Relaxed point defects in InSb2Se3 (C2/m)

Each is one defect in a periodic cell, named by the atoms that it adds and removes. Nearby atoms may have rearranged, and its site needn't be the most stable one. Unless it was free, the lattice is the bulk crystal's, which may come from another functional.

One Sb vacancy (In10Sb19Se30), relaxed in r2SCAN+rVV10:
59
Lattice="1.2087 -9.8793 -14.0243 -7.5115 19.7586 14.4798 -2.4175 39.5173 28.0486" pbc="T T T"
Sb -0.551 -3.971 -8.588
Se -0.877 -1.991 -6.199
In -1.513 0 -4.258
Se -1.488 5.939 -1.833
Se -1.395 1.821 -1.568
Sb -1.401 3.938 -0.036
Sb -1.441 7.875 0.012
Se -4.902 11.64 1.904
Se -1.333 7.907 3.647
Se -1.333 11.851 3.647
In -4.831 13.749 4.591
Sb -1.799 9.879 5.444
Sb -1.76 13.85 5.436
Se -5.423 15.778 6.609
Se -2.086 11.87 7.825
Se -2.13 15.809 7.864
Se -2.16 19.759 7.864
Sb -5.752 17.79 9.038
Sb -5.752 21.727 9.038
In -2.705 13.78 9.841
In -2.653 17.797 9.812
In -2.653 21.721 9.812
Se -6.241 15.831 10.834
Se -6.289 19.759 10.818
Se -6.241 23.687 10.834
Se -2.697 23.699 12.192
Se -2.931 19.759 12.28
Sb -2.649 21.763 14.036
Sb -2.61 25.7 13.988
Sb -6.103 27.624 14.436
Sb -6.082 23.689 14.478
Sb -1.819 29.638 14.464
Se -5.873 29.638 16.187
Se -6.145 25.693 16.28
Se -2.544 25.732 17.681
Se -2.532 29.638 17.712
Se -2.544 33.544 17.681
In -6.04 35.647 18.616
In -6.053 27.659 18.719
In -6.053 31.617 18.719
Sb -2.978 27.66 19.523
Sb -2.978 31.616 19.523
Se -6.631 33.619 20.633
Se -6.645 29.638 20.659
Se -6.629 37.537 20.698
Se -3.339 33.587 21.888
Sb -6.97 35.556 23.053
Sb -6.924 39.517 23.054
In -3.914 35.616 23.865
Se -7.385 37.542 24.855
Se -7.385 41.492 24.855
Se -3.812 37.697 26.481
Sb -7.312 41.531 28.461
Sb -7.291 45.466 28.502
Se -7.319 47.636 29.952
Se -7.354 43.462 30.305
In -7.246 49.397 32.674
Se -7.838 51.377 34.723
Sb -8.179 53.358 37.077
